Relaxed point defects in TaMg2Ag3O6 (C2/m)

Each is one defect in a periodic cell, named by the atoms that it adds and removes. Nearby atoms may have rearranged, and its site needn't be the most stable one. Unless it was free, the lattice is the bulk crystal's, which may come from another functional.

O in place of one Ta atom (Ag18Mg12O37Ta5, charge -4, atomic moments summing to 0.9 μB), loosely relaxed in r2SCAN:
72
Lattice="7.1325 0 -6.2351 -5.3477 9.2527 0 8.9106 0 6.2352" pbc="T T T"
Ta 4.478 4.627 -6.218
O 3.572 6.096 -5.208
O 6.095 1.786 -5.037
Ag 8.967 0.003 -3.123
Ag 6.228 1.569 -3.088
Ag 3.57 3.034 -3.121
Ag 8.892 3.034 -3.103
Ag 6.24 4.592 -3.115
Ag 3.554 6.197 -3.127
Ag 6.22 7.7 -3.118
Ag 0.927 7.75 -3.017
O 13.836 0.089 -1.248
O 1.036 1.789 -1.171
O 8.849 6.082 -1.06
O 3.721 0.009 -1.05
O 8.967 0.004 -1.043
O 6.232 1.477 -1.017
O 11.452 1.526 -1.025
O 3.6 3.177 -1.02
O 8.857 3.151 -1.016
O 6.316 4.629 -1.027
O 11.66 4.574 -1.043
O 0.977 4.695 -1.023
O -1.761 6.091 -1.01
O 3.536 6.115 -1.037
O 6.133 7.726 -1.033
O 0.896 7.785 -0.979
Mg 10.74 6.222 -0.16
Mg 8.056 7.783 -0.165
Ta 10.704 0.016 -0.029
Mg 2.558 1.47 -0.01
Mg 8.025 1.538 -0.016
Mg 13.468 1.512 0.037
Mg -0.005 2.932 0.01
Mg 5.369 3.097 -0.007
Mg 10.685 3.092 0.005
Ta 2.663 4.591 -0.029
Ta 8.023 4.651 0.042
Mg 0.024 6.178 0.01
Mg 5.323 6.171 0.005
Mg 2.683 7.718 -0.004
Mg -2.753 7.762 0.011
Ta 5.333 0.021 0.057
O 10.133 8.273 0.266
O 7.116 0.013 1.007
O 4.577 1.538 1.04
O 9.817 1.464 1.031
O 7.169 3.142 1.033
O 12.464 3.171 1.021
O 4.398 4.644 1.031
O 9.728 4.599 1.023
O -0.961 4.687 1.042
O 1.856 6.115 1.028
O 7.121 6.095 1.033
O -0.772 7.747 1.04
O 4.461 7.787 1.002
O 7.028 9.224 1.02
O 1.853 3.183 1.057
O 9.592 7.354 1.241
O -3.234 9.247 1.168
Ag 7.097 0.031 3.065
Ag 12.482 0.002 3.105
Ag 4.456 1.568 3.128
Ag 9.824 1.571 3.112
Ag 7.148 3.044 3.126
Ag 4.466 4.644 3.114
Ag 9.809 4.604 3.122
Ag 1.805 6.211 3.097
Ag 7.108 6.214 3.139
Ag 4.466 7.722 3.057
O 4.697 7.426 4.987
O 7.081 3.181 5.197

Ag in place of one O atom (Ag19Mg12O35Ta6, charge +1), loosely relaxed in r2SCAN:
72
Lattice="7.1325 0 -6.2351 -5.3477 9.2527 0 8.9106 0 6.2352" pbc="T T T"
O 3.672 6.092 -5.274
O 6.253 1.508 -5.216
Ag 8.939 2.867 -3.164
Ag 3.534 3.2 -3.172
Ag 6.269 4.676 -3.152
Ag 3.604 6.424 -3.154
Ag 3.587 0.003 -3.13
Ag 6.013 1.804 -3.14
Ag 0.682 7.459 -3.14
Ag 6.361 7.628 -3.108
Ag 7.954 -0.001 -2.773
O 3.617 3.234 -1.111
O 1.003 4.614 -1.069
O 6.348 4.639 -1.074
O 11.689 4.624 -1.068
O -1.738 6.027 -1.12
O 3.635 0.007 -1.037
O 6.227 1.489 -1.046
O 11.557 1.467 -1.026
O 8.899 3.12 -1.048
O 8.924 6.122 -1.049
O 3.546 6.155 -1.04
O 0.877 7.77 -1.044
O 6.217 7.787 -1.025
O 8.984 9.244 -1.023
O 8.976 0.008 -0.85
O 0.915 1.396 -0.928
Mg 2.773 1.686 -0.23
Mg -2.574 7.578 -0.237
Ta 8.067 4.614 -0.065
Ta 5.413 0.004 -0.039
Mg 13.336 1.551 0.002
Mg 0.047 3.083 -0.007
Mg 5.393 3.117 -0.012
Mg 10.712 3.081 -0.016
Ta 2.713 4.674 -0.022
Mg 0.038 6.144 -0.027
Mg 5.377 6.17 -0.012
Mg 10.74 6.159 0.004
Mg 7.988 7.675 0.016
Ta 10.564 9.247 0.032
Ta 5.343 9.252 0.023
Mg 8.071 1.565 0.094
Mg 2.721 7.704 0.086
O 4.511 1.495 0.993
O 12.526 3.147 1.002
O 1.884 3.158 0.962
O 7.195 3.161 1.021
O -0.929 4.619 1.004
O 4.416 4.629 1.011
O 9.759 4.627 1.008
O 1.832 6.115 1.029
O 7.184 6.077 0.994
O 9.82 7.734 1.017
O -0.839 7.762 0.989
O 7.1 9.247 1.042
O 7.04 0.003 1.063
O 9.909 1.516 1.099
O 4.557 7.741 1.099
Ag -2.671 9.249 1.858
Ag 7.094 6.08 3.049
Ag 4.568 1.635 3.129
Ag 7.173 3.067 3.103
Ag 4.456 4.622 3.091
Ag 9.823 4.574 3.089
Ag 1.829 6.146 3.11
Ag 1.806 9.249 3.125
Ag 9.865 1.523 3.186
Ag 4.51 7.718 3.185
O 7.127 3.097 5.184
O 4.477 7.845 5.306
Ta 6.266 4.592 6.21

Ag in place of one O atom (Ag19Mg12O35Ta6, charge +3), loosely relaxed in r2SCAN:
72
Lattice="7.1325 0 -6.2351 -5.3477 9.2527 0 8.9106 0 6.2352" pbc="T T T"
O 6.255 1.47 -5.184
O 3.6 6.161 -5.21
Ag 8.892 0.037 -3.152
Ag 0.902 7.642 -3.235
Ag 3.574 0.026 -3.108
Ag 6.142 1.541 -3.084
Ag 3.548 3.106 -3.107
Ag 8.521 3.218 -3.082
Ag 0.912 4.622 -3.115
Ag 6.145 4.736 -3.134
Ag 3.564 6.195 -3.131
Ag 6.243 7.771 -3.143
O 8.959 0 -1.057
O 14.31 0.021 -1.105
O 0.715 1.515 -1.116
O 6.336 4.747 -1.075
O 11.644 4.664 -1.054
O 0.932 7.596 -1.146
O 6.18 7.839 -1.066
O 3.675 0.073 -0.977
O 11.492 1.555 -0.955
O 3.557 3.09 -1.005
O 8.804 3.177 -1.013
O 0.97 4.573 -1.02
O 3.555 6.068 -1.04
O 8.866 6.131 -1.047
O -1.793 6.152 -1.01
O 6.088 1.508 -0.935
Mg 2.487 1.541 -0.319
Mg 5.416 3.25 -0.186
Ta 0.137 9.021 -0.248
Ta 10.659 0.04 0.007
Mg 7.984 1.582 0.01
Mg -0.06 3.075 0.006
Mg 10.653 3.128 -0.012
Ta 2.667 4.639 -0.031
Ta 8.039 4.691 0.033
Mg -0.012 6.07 0.041
Mg 5.372 6.21 -0.004
Mg 10.697 6.204 -0.039
Mg 2.756 7.666 -0.01
Mg 7.985 7.743 -0.039
Mg -2.682 7.75 0.031
Mg 13.33 1.595 0.153
O 1.675 9.205 0.944
O 12.381 0.008 1.044
O 1.711 0.086 0.98
O 9.773 1.505 1.019
O 1.853 3.08 1.031
O 7.094 3.187 1.019
O -0.987 4.615 1.037
O 4.385 4.566 1.028
O 9.733 4.666 1.036
O 1.826 6.081 1.027
O 4.497 7.77 1.038
O 9.81 7.783 0.959
O -0.796 7.863 1.008
O 12.482 3.217 1.06
O 7.152 6.152 1.051
Ag 3.602 2.082 2.226
Ag 2.205 8.947 2.986
Ag 9.755 1.603 3.067
Ag 7.176 3.221 3.098
Ag 4.481 4.643 3.106
Ag 1.785 6.125 3.116
Ag 7.169 6.206 3.138
Ag 4.613 7.641 3.118
Ag 5.522 1.116 3.6
O 7.041 3.164 5.195
O 4.445 7.815 5.186
Ta 8.857 0.006 6.201
Ta 6.198 4.662 6.216

Ag in place of one O atom (Ag19Mg12O35Ta6, charge +2, atomic moments summing to 0.7 μB), loosely relaxed in r2SCAN:
72
Lattice="7.1325 0 -6.2351 -5.3477 9.2527 0 8.9106 0 6.2352" pbc="T T T"
O 3.683 6.123 -5.252
O 6.285 1.453 -5.228
Ag 9.916 0.012 -4.264
Ag 6.013 1.781 -3.166
Ag 8.956 2.933 -3.159
Ag 3.539 3.202 -3.159
Ag 0.663 7.461 -3.166
Ag 6.276 4.656 -3.135
Ag 3.607 6.337 -3.145
Ag 6.392 7.58 -3.103
Ag 2.578 9.246 -2.748
O 6.208 1.493 -1.065
O 8.899 3.128 -1.056
O 3.623 3.246 -1.102
O 6.35 4.643 -1.062
O -1.731 6.015 -1.11
O 0.858 7.764 -1.064
O 8.907 9.243 -1.082
O 3.611 0.005 -1.03
O 11.556 1.479 -1.026
O 1.006 4.602 -1.049
O 11.698 4.635 -1.048
O 8.927 6.129 -1.033
O 3.54 6.15 -1.04
O 6.21 7.781 -1.029
O 8.982 0.01 -0.899
O 0.925 1.398 -0.94
Mg 2.782 1.695 -0.247
Mg -2.565 7.568 -0.245
Ta 5.406 0.005 -0.068
Ta 8.066 4.616 -0.051
Ta 10.502 9.245 -0.112
Ta 10.699 0.001 0.013
Mg 13.318 1.563 0.019
Mg 0.051 3.076 0.011
Mg 5.393 3.124 -0.001
Mg 10.709 3.087 -0.009
Ta -2.64 4.59 -0.013
Ta 2.712 4.674 -0.006
Mg 0.037 6.135 -0.013
Mg 5.373 6.172 -0.006
Mg 10.744 6.161 0.022
Mg 7.969 7.662 0.026
Mg 8.072 1.569 0.075
Mg 2.722 7.705 0.073
O 7.038 0.004 1.019
O 4.493 1.482 0.998
O 1.889 3.124 0.978
O 7.197 3.154 1.027
O 12.524 3.152 1.019
O -0.929 4.609 1.024
O 4.41 4.633 1.028
O 9.758 4.632 1.024
O 1.831 6.118 1.037
O 7.18 6.078 1.009
O -0.858 7.776 0.995
O 9.848 7.784 1.006
O 7.097 9.246 1.037
O 9.896 1.505 1.083
O 4.547 7.755 1.085
Ag 12.479 0 3.106
Ag 4.61 1.694 3.137
Ag 7.192 3.077 3.114
Ag 4.466 4.648 3.108
Ag 9.825 4.571 3.106
Ag 1.841 6.143 3.122
Ag 7.096 6.073 3.061
Ag 1.789 9.251 3.07
Ag 9.862 1.524 3.167
Ag 4.506 7.72 3.169
O 7.13 3.095 5.204
O 4.49 7.84 5.299

Ag in place of one Mg atom (Ag19Mg11O36Ta6, charge -1), loosely relaxed in r2SCAN:
72
Lattice="7.1325 0 -6.2351 -5.3477 9.2527 0 8.9106 0 6.2352" pbc="T T T"
O 3.541 6.115 -5.21
O 6.134 1.238 -5.1
Ag 6.218 1.521 -3.071
Ag 3.568 3.078 -3.12
Ag 8.958 3.065 -3.082
Ag 6.214 4.675 -3.075
Ag 3.568 6.184 -3.114
Ag 0.896 7.696 -3.143
Ag 6.234 7.703 -3.121
Ag 3.563 9.244 -3.118
O 0.989 1.255 -1.132
O 1.115 4.866 -1.141
O 14.327 0.008 -1.05
O 6.214 1.51 -1.007
O 11.522 1.472 -1.037
O 3.536 3.144 -1.041
O 8.865 3.134 -1.027
O 6.313 4.619 -1.02
O 11.607 4.657 -1.023
O -1.814 6.106 -1.043
O 3.605 6.135 -1.016
O 8.848 6.1 -1.048
O 0.872 7.802 -1.046
O 6.211 7.774 -1.033
O -1.687 9.236 -1.034
O 3.627 9.246 -1.038
Ta 5.359 0.002 -0.001
Mg 2.703 1.528 -0.002
Mg 8.022 1.541 0
Mg 13.34 1.527 0
Ag -0.004 3.091 0.009
Mg 5.347 3.098 0.017
Mg 10.695 3.088 -0.021
Ta 2.695 4.636 -0.003
Ta 8.02 4.627 -0.004
Ta 13.353 4.632 0.001
Mg 0.002 6.197 -0.01
Mg 5.363 6.179 0.012
Mg 10.681 6.161 -0.009
Mg -2.693 7.699 0.003
Mg 2.683 7.699 -0.011
Mg 8.029 7.713 0
Ta 5.338 9.245 -0.007
O 1.709 0.005 1.04
O 4.521 1.483 1.032
O 9.832 1.496 1.005
O 7.173 3.138 1.023
O 12.513 3.135 1.038
O 9.722 4.602 1.015
O 4.44 4.674 1.025
O 1.815 6.111 1.034
O 7.179 6.111 1.033
O 9.835 7.709 1.003
O -0.858 7.799 1.03
O 4.49 7.786 1.045
O 1.727 9.24 1.029
O 7.031 9.233 1.031
O 2.099 3.148 1.129
O -1.1 4.866 1.132
Ag 9.831 1.526 3.072
Ag 4.458 1.554 3.116
Ag 7.081 3.068 3.077
Ag 4.456 4.649 3.119
Ag 9.832 4.669 3.068
Ag 1.784 6.18 3.111
Ag 7.129 6.18 3.115
Ag 4.45 7.693 3.132
Ag 1.785 9.248 3.108
Ag 7.13 9.236 3.116
O 6.817 3.141 5.102
O 4.402 7.717 5.214
Ta 3.56 9.242 6.229

Ag in place of one Ta atom (Ag19Mg12O36Ta5, charge -4), relaxed in r2SCAN:
72
Lattice="7.1325 0 -6.2351 -5.3477 9.2527 0 8.9106 0 6.2352" pbc="T T T"
O 3.619 6.077 -5.181
O 6.117 1.76 -5.089
Ag 6.215 1.586 -3.107
Ag 3.567 3.049 -3.126
Ag 8.889 3.032 -3.104
Ag 6.233 4.597 -3.13
Ag 3.557 6.203 -3.11
Ag 0.861 7.65 -3.116
Ag 6.239 7.695 -3.116
Ag 3.633 9.245 -3.11
O 13.973 0.002 -1.152
O 1.034 1.78 -1.139
O 8.835 6.064 -1.066
O 3.695 0.002 -1.048
O 6.23 1.475 -1.031
O 11.479 1.5 -1.028
O 8.852 3.124 -1.028
O 3.584 3.18 -1.022
O 6.299 4.616 -1.038
O 11.649 4.584 -1.021
O 0.979 4.682 -1.011
O -1.78 6.095 -1.017
O 3.537 6.122 -1.024
O 6.138 7.735 -1.018
O 0.886 7.784 -1.034
O 3.61 9.25 -1.027
Ta 5.349 0.001 0.009
Mg 2.632 1.507 0.004
Mg 8.019 1.534 -0.001
Mg 13.421 1.517 0.002
Mg -0.005 3.024 0.004
Mg 5.367 3.089 -0.008
Mg 10.68 3.074 -0.001
Ta 2.67 4.608 -0.016
Ta 8.025 4.644 0.013
Mg 0.016 6.177 -0.001
Mg 5.328 6.163 0.005
Mg 10.7 6.226 -0.006
Mg -2.725 7.734 -0.004
Mg 2.676 7.717 -0.002
Mg 8.064 7.744 -0.006
Ta 5.346 9.25 -0.013
O 7.085 0.001 1.024
O 4.557 1.515 1.015
O 9.809 1.467 1.032
O 7.158 3.129 1.021
O 12.475 3.155 1.014
O 4.396 4.635 1.036
O 9.716 4.569 1.009
O -0.954 4.666 1.019
O 1.843 6.127 1.026
O 7.112 6.072 1.02
O -0.784 7.751 1.025
O 4.464 7.776 1.028
O 7 9.248 1.045
O 1.861 3.187 1.064
O 9.663 7.473 1.135
O -3.281 9.249 1.148
Ag 7.061 0.005 3.106
Ag 4.455 1.556 3.113
Ag 9.835 1.601 3.112
Ag 7.138 3.047 3.107
Ag 9.803 4.625 3.116
Ag 4.463 4.654 3.127
Ag 1.806 6.219 3.102
Ag 7.129 6.202 3.124
Ag 4.481 7.663 3.104
Ag 7.129 9.251 3.116
O 4.581 7.487 5.085
O 7.077 3.173 5.178
Ta 6.237 4.625 6.234
Ag 3.563 9.252 6.229

Ag in place of one Ta atom (Ag19Mg12O36Ta5, charge -3, atomic moments summing to 0.9 μB), relaxed in r2SCAN:
72
Lattice="7.1325 0 -6.2351 -5.3477 9.2527 0 8.9106 0 6.2352" pbc="T T T"
O 6.186 1.629 -5.192
O 3.621 6.073 -5.17
Ag 6.25 1.522 -3.162
Ag 8.898 3.041 -3.11
Ag 3.569 3.05 -3.13
Ag 6.24 4.602 -3.132
Ag 3.563 6.204 -3.096
Ag 0.867 7.666 -3.114
Ag 6.241 7.698 -3.109
Ag 3.63 9.249 -3.098
O 8.66 9.238 -1.155
O 6.222 1.471 -1.067
O 1.025 1.732 -1.129
O 8.845 6.066 -1.058
O 11.484 1.495 -1.032
O 8.861 3.13 -1.033
O 3.576 3.181 -1.033
O 6.302 4.621 -1.045
O 11.647 4.619 -1.021
O 0.976 4.676 -1.023
O -1.804 6.113 -1.013
O 3.54 6.125 -1.011
O 6.138 7.739 -1.011
O 0.884 7.774 -1.035
O -1.663 9.247 -1.047
O 3.615 9.243 -1.019
Ta 5.352 0.002 -0.004
Mg 2.648 1.515 0.006
Mg 8.019 1.536 -0.014
Mg 13.4 1.51 -0.042
Mg 0.006 3.034 -0.031
Mg 5.365 3.086 -0.022
Mg 10.682 3.076 -0.003
Ta 2.672 4.612 -0.012
Ta 8.024 4.639 0.009
Mg 0.013 6.175 0
Mg 5.33 6.164 0.019
Mg 10.69 6.217 0.028
Mg -2.705 7.74 0.039
Mg 2.677 7.715 0.011
Mg 8.048 7.736 -0.009
Ta 5.343 9.249 0.002
O 7.08 0.007 1.016
O 12.358 0.003 1.044
O 4.557 1.512 1.009
O 9.811 1.476 1.032
O 7.155 3.125 1.008
O 12.499 3.138 1.01
O -0.952 4.632 1.018
O 4.393 4.629 1.042
O 9.719 4.575 1.02
O 1.834 6.12 1.031
O 7.119 6.07 1.03
O -0.788 7.756 1.03
O 1.85 3.185 1.055
O 9.671 7.518 1.126
O 4.473 7.779 1.065
O 2.035 0.013 1.152
Ag 7.066 0.002 3.095
Ag 4.454 1.553 3.106
Ag 9.829 1.585 3.112
Ag 7.132 3.047 3.093
Ag 4.455 4.648 3.128
Ag 9.803 4.625 3.116
Ag 1.797 6.21 3.108
Ag 7.126 6.201 3.127
Ag 7.129 9.252 3.116
Ag 4.446 7.729 3.16
O 7.074 3.177 5.167
O 4.509 7.622 5.189
Ta 6.237 4.625 6.234
Ag 3.563 9.252 6.234

Mg in place of one O atom (Ag18Mg13O35Ta6, charge +2), loosely relaxed in r2SCAN:
72
Lattice="7.1325 0 -6.2351 -5.3477 9.2527 0 8.9106 0 6.2352" pbc="T T T"
O 3.628 6.109 -5.265
O 6.208 1.474 -5.237
Ag 6.094 1.627 -3.165
Ag 8.934 2.941 -3.157
Ag 3.592 6.32 -3.15
Ag 0.757 7.579 -3.168
Ag 3.01 9.243 -3.243
Ag 3.533 3.153 -3.149
Ag 6.229 4.528 -3.126
Ag 6.461 7.322 -3.051
O 6.162 1.529 -1.07
O 8.857 3.142 -1.055
O 3.579 3.224 -1.084
O 6.298 4.634 -1.054
O 11.649 4.636 -1.056
O -1.771 6.027 -1.093
O 0.811 7.723 -1.069
O 8.889 9.244 -1.076
O 3.558 0.001 -1.029
O 8.911 0.009 -0.992
O 0.866 1.401 -0.952
O 11.505 1.487 -1.023
O 0.955 4.607 -1.049
O 3.499 6.13 -1.047
O 8.869 6.122 -1.047
O 6.159 7.769 -1.02
Ta 5.401 0.002 -0.191
Mg 2.702 1.689 -0.234
Mg -2.647 7.563 -0.237
Ta 10.481 9.244 -0.071
Ta 10.606 0.003 -0.044
Mg 13.267 1.546 0.024
Mg 8.023 1.565 0.025
Mg -0.002 3.076 0.007
Mg 5.334 3.123 0.023
Mg 10.656 3.083 0.007
Ta 8.016 4.619 -0.045
Ta 13.352 4.585 -0.011
Ta 2.658 4.671 -0.016
Mg -0.023 6.132 0.009
Mg 5.322 6.172 0.011
Mg 10.687 6.159 0.015
Mg 2.671 7.708 0.021
Mg 7.917 7.679 0.035
O 6.951 0.001 0.997
O 4.405 1.412 1.023
O 1.84 3.137 0.974
O 7.146 3.14 1.023
O 12.477 3.149 1.019
O -0.977 4.605 1.033
O 4.362 4.635 1.039
O 9.711 4.631 1.024
O 1.782 6.127 1.029
O 7.135 6.077 1.015
O -0.947 7.839 1.02
O 9.775 7.762 0.996
O 7.014 9.247 1.024
O 9.819 1.489 1.063
O 4.465 7.771 1.062
Mg 3.437 0.003 2.006
Ag 7.067 0.001 3.062
Ag 12.429 0 3.09
Ag 7.242 3.117 3.106
Ag 9.817 4.612 3.104
Ag 4.451 4.742 3.108
Ag 1.866 6.111 3.113
Ag 7.12 6.121 3.074
Ag 4.457 7.754 3.148
Ag 9.812 1.524 3.151
Ag 4.687 1.942 3.186
O 7.08 3.104 5.188
O 4.428 7.838 5.281

Mg in place of one O atom (Ag18Mg13O35Ta6, charge +4), loosely relaxed in r2SCAN:
72
Lattice="7.1325 0 -6.2351 -5.3477 9.2527 0 8.9106 0 6.2352" pbc="T T T"
Ta 4.48 4.578 -6.228
O 6.314 1.388 -5.245
O 3.672 6.154 -5.223
Ag 6.085 1.594 -3.189
Ag 8.966 2.981 -3.154
Ag 0.71 7.57 -3.192
Ag 3.558 3.16 -3.14
Ag 6.26 4.477 -3.101
Ag 0.936 4.605 -3.107
Ag 3.598 6.24 -3.14
Ag 6.479 7.223 -3.024
Ag 2.905 9.171 -2.979
O 8.811 9.244 -1.155
O 6.149 1.528 -1.079
O 8.878 3.144 -1.07
O 3.617 3.257 -1.079
O -1.73 6.001 -1.08
O 0.796 7.727 -1.073
O 3.557 0.002 -1.027
O 8.969 0.018 -1.014
O 0.91 1.404 -0.964
O 11.522 1.488 -1.026
O 0.994 4.587 -1.021
O 6.331 4.643 -1.041
O 11.695 4.654 -1.031
O 3.512 6.145 -1.047
O 8.909 6.134 -1.025
O 6.174 7.78 -1.025
Mg 2.755 1.711 -0.273
Mg -2.59 7.545 -0.264
Ta 5.391 0.005 -0.189
Ta 10.687 0.009 0.011
Mg 8.041 1.575 0.028
Mg 13.288 1.564 0.03
Mg 0.037 3.065 0.033
Mg 5.366 3.144 0.031
Mg 10.68 3.094 0.007
Ta 8.046 4.625 -0.024
Ta 2.688 4.677 0.006
Mg 0.009 6.115 0.023
Mg 5.346 6.18 0.013
Mg 10.727 6.166 0.042
Mg 2.691 7.711 0.042
Mg 7.941 7.662 0.033
O 6.973 0.008 0.959
O 1.876 3.087 1.003
O 7.175 3.144 1.033
O 12.503 3.145 1.035
O 9.738 4.639 1.044
O 1.804 6.129 1.047
O 7.164 6.09 1.026
O 9.876 7.841 0.987
O 7.069 9.248 1.028
O 4.371 1.398 1.055
O 9.835 1.485 1.053
O -0.948 4.589 1.065
O 4.38 4.653 1.06
O 4.486 7.787 1.057
O -0.986 7.874 1.066
Mg 3.626 0.027 2.23
Ag 7.044 0.01 3.003
Ag 9.836 1.53 3.136
Ag 7.3 3.129 3.124
Ag 4.485 4.808 3.13
Ag 1.902 6.116 3.134
Ag 7.143 6.1 3.085
Ag 4.471 7.767 3.139
Ag 7.086 9.248 3.099
Ag 4.739 2.071 3.216
O 7.117 3.094 5.22
O 4.479 7.835 5.275
Ta 3.305 9.243 5.972

Mg in place of one O atom (Ag18Mg13O35Ta6, charge +3, atomic moments summing to 0.6 μB), loosely relaxed in r2SCAN:
72
Lattice="7.1325 0 -6.2351 -5.3477 9.2527 0 8.9106 0 6.2352" pbc="T T T"
O 6.277 1.418 -5.243
O 3.666 6.133 -5.233
Ag 6.115 1.598 -3.178
Ag 0.766 7.594 -3.178
Ag 8.964 2.98 -3.146
Ag 3.558 3.152 -3.139
Ag 6.257 4.496 -3.104
Ag 0.932 4.612 -3.109
Ag 3.606 6.257 -3.134
Ag 3.032 9.222 -3.08
Ag 6.473 7.267 -3.036
O 6.173 1.532 -1.078
O 8.879 3.147 -1.053
O 3.61 3.244 -1.077
O -1.738 6.012 -1.079
O 0.819 7.721 -1.073
O 8.843 9.244 -1.127
O 3.566 0.002 -1.023
O 8.939 0.011 -0.984
O 0.902 1.404 -0.956
O 11.518 1.489 -1.023
O 0.986 4.597 -1.024
O 6.325 4.638 -1.038
O 11.684 4.648 -1.035
O 3.517 6.136 -1.038
O 8.9 6.132 -1.026
O 6.172 7.774 -1.02
Mg 2.744 1.702 -0.251
Ta 5.412 0.003 -0.2
Mg -2.602 7.553 -0.243
Ta 10.656 0.006 -0.013
Mg 8.043 1.57 0.035
Mg 13.282 1.558 0.033
Mg 0.03 3.069 0.029
Mg 5.361 3.131 0.033
Mg 10.678 3.091 0.014
Ta 8.042 4.624 -0.024
Ta 13.384 4.583 0.005
Ta 2.685 4.673 0.005
Mg 0.007 6.124 0.023
Mg 5.344 6.175 0.02
Mg 10.721 6.165 0.04
Mg 2.692 7.708 0.04
Mg 7.933 7.669 0.041
O 6.968 0.004 0.978
O 4.409 1.41 1.032
O 1.872 3.107 0.998
O 7.173 3.142 1.036
O 12.501 3.147 1.033
O 9.737 4.639 1.044
O 1.805 6.128 1.048
O 7.161 6.086 1.03
O 9.84 7.815 0.99
O -0.946 7.853 1.039
O 7.051 9.249 1.029
O 9.84 1.489 1.065
O -0.95 4.594 1.058
O 4.383 4.643 1.06
O 4.487 7.78 1.069
Mg 3.545 0.018 2.101
Ag 7.052 0.005 3.026
Ag 9.836 1.529 3.147
Ag 7.281 3.126 3.123
Ag 4.483 4.781 3.128
Ag 1.895 6.117 3.133
Ag 7.151 6.115 3.088
Ag 4.476 7.76 3.15
Ag 7.095 9.251 3.098
Ag 4.722 2.011 3.201
O 7.108 3.096 5.212
O 4.469 7.835 5.283
Ta 3.32 9.244 6.038

Mg in place of one O atom (Ag18Mg13O35Ta6, charge +1, atomic moments summing to 0.7 μB), loosely relaxed in r2SCAN:
72
Lattice="7.1325 0 -6.2351 -5.3477 9.2527 0 8.9106 0 6.2352" pbc="T T T"
O 3.626 6.111 -5.259
O 6.203 1.505 -5.218
Ag 3.037 9.242 -3.311
Ag 6.112 1.634 -3.163
Ag 8.974 2.924 -3.156
Ag 3.528 3.146 -3.15
Ag 0.771 7.578 -3.164
Ag 6.225 4.541 -3.126
Ag 3.621 6.332 -3.147
Ag 6.54 7.32 -3.028
O 6.157 1.55 -1.095
O 8.861 3.141 -1.056
O 3.562 3.228 -1.092
O 6.289 4.637 -1.055
O -1.792 6.028 -1.096
O 0.8 7.703 -1.093
O -1.807 9.25 -1.092
O 8.925 0.005 -1.023
O 11.482 1.495 -0.968
O 0.944 4.607 -1.047
O 11.641 4.634 -1.047
O 3.504 6.126 -1.048
O 8.869 6.115 -1.043
O 6.137 7.757 -0.977
O 8.918 9.244 -1.016
O 0.857 1.401 -0.935
Ta 5.393 0.005 -0.209
Mg 2.702 1.67 -0.245
Mg -2.649 7.586 -0.236
Ta 10.605 -0.001 -0.04
Mg 13.269 1.542 0.026
Mg 8.016 1.555 0.003
Mg -0.006 3.079 0.01
Mg 5.323 3.113 0.013
Mg 10.646 3.075 0.031
Ta 8.009 4.615 -0.048
Ta 13.349 4.588 -0.009
Ta 2.65 4.669 -0.016
Mg -0.033 6.148 0.002
Mg 5.312 6.175 0.029
Mg 10.685 6.156 0.018
Mg 2.664 7.712 -0.004
Mg 7.919 7.681 0.034
Ta 10.497 9.244 -0.007
O 4.396 1.403 0.947
O 1.617 9.251 0.917
O 1.841 3.139 0.976
O 7.142 3.139 1.004
O 12.475 3.153 1.025
O -0.976 4.62 1.034
O 4.358 4.631 1.038
O 9.707 4.624 1.029
O 1.778 6.128 1.015
O 7.134 6.071 1.018
O 9.767 7.73 1.014
O -0.955 7.854 0.965
O 7.021 9.243 1.029
O 9.79 1.481 1.081
O 4.439 7.771 1.079
Mg 3.551 0.019 2.061
Ag 6.969 0.009 3.058
Ag 7.281 3.102 3.102
Ag 9.816 4.608 3.106
Ag 4.453 4.732 3.111
Ag 1.899 6.131 3.108
Ag 7.113 6.123 3.074
Ag 7.062 9.247 3.07
Ag 9.768 1.496 3.167
Ag 4.78 1.959 3.22
Ag 4.409 7.768 3.163
O 7.08 3.112 5.2
O 4.418 7.838 5.298

Mg in place of one Ag atom (Ag17Mg13O36Ta6, charge +1), relaxed in r2SCAN:
72
Lattice="7.1325 0 -6.2351 -5.3477 9.2527 0 8.9106 0 6.2352" pbc="T T T"
Ta 1.787 9.247 -6.218
O 3.61 6.1 -5.201
O 6.293 1.457 -5.052
Mg 6.239 1.597 -3.121
Ag 3.528 3.094 -3.121
Ag 8.954 3.099 -3.12
Ag 6.243 4.665 -3.12
Ag 3.57 6.178 -3.12
Ag 0.892 7.668 -3.118
Ag 6.256 7.72 -3.127
Ag 3.603 9.243 -3.12
O 6.192 1.459 -1.188
O 3.63 0.001 -1.052
O 8.876 3.144 -1.052
O 6.317 4.624 -1.056
O 0.86 7.767 -1.05
O 8.989 0.005 -1.049
O 14.347 0.019 -1.009
O 0.834 1.483 -1
O 11.56 1.479 -1.036
O 3.525 3.145 -1.048
O 0.965 4.619 -1.028
O 11.665 4.619 -1.034
O -1.811 6.101 -1.03
O 3.528 6.109 -1.038
O 8.881 6.107 -1.031
O 6.208 7.777 -1.038
Ta 5.351 0 -0.023
Ta 10.698 0.004 -0.001
Mg 2.676 1.544 0
Mg 8.021 1.545 -0.029
Mg 13.376 1.541 0.025
Mg 0.001 3.081 0.03
Mg 5.35 3.086 -0.031
Mg 10.697 3.075 -0.003
Ta 2.677 4.638 0
Ta 8.026 4.628 0.008
Mg 0.005 6.166 0
Mg 5.348 6.172 -0.008
Mg 10.698 6.163 0.007
Mg -2.671 7.708 0.004
Mg 2.677 7.715 -0.006
Mg 8.022 7.71 -0.002
O 1.722 0 1.05
O 7.049 0.023 1.003
O 4.519 1.486 0.997
O 9.837 1.479 1.034
O 1.827 3.145 1.044
O 7.159 3.133 1.007
O 12.523 3.141 1.048
O 4.389 4.619 1.024
O 9.73 4.613 1.035
O 1.823 6.113 1.033
O 7.162 6.101 1.027
O -0.843 7.785 1.016
O 4.492 7.776 1.03
O 9.841 7.764 1.05
O 7.06 9.251 1.045
O -0.962 4.622 1.051
Ag 7.133 0.02 3.114
Ag 4.484 1.558 3.102
Ag 9.781 1.55 3.131
Ag 7.129 3.065 3.114
Ag 4.471 4.626 3.11
Ag 9.788 4.608 3.124
Ag 1.795 6.191 3.121
Ag 7.123 6.166 3.116
Ag 4.441 7.704 3.12
Ag 7.097 9.236 3.117
O 7.105 3.129 5.223
O 4.414 7.78 5.218
Ta 6.237 4.626 6.222
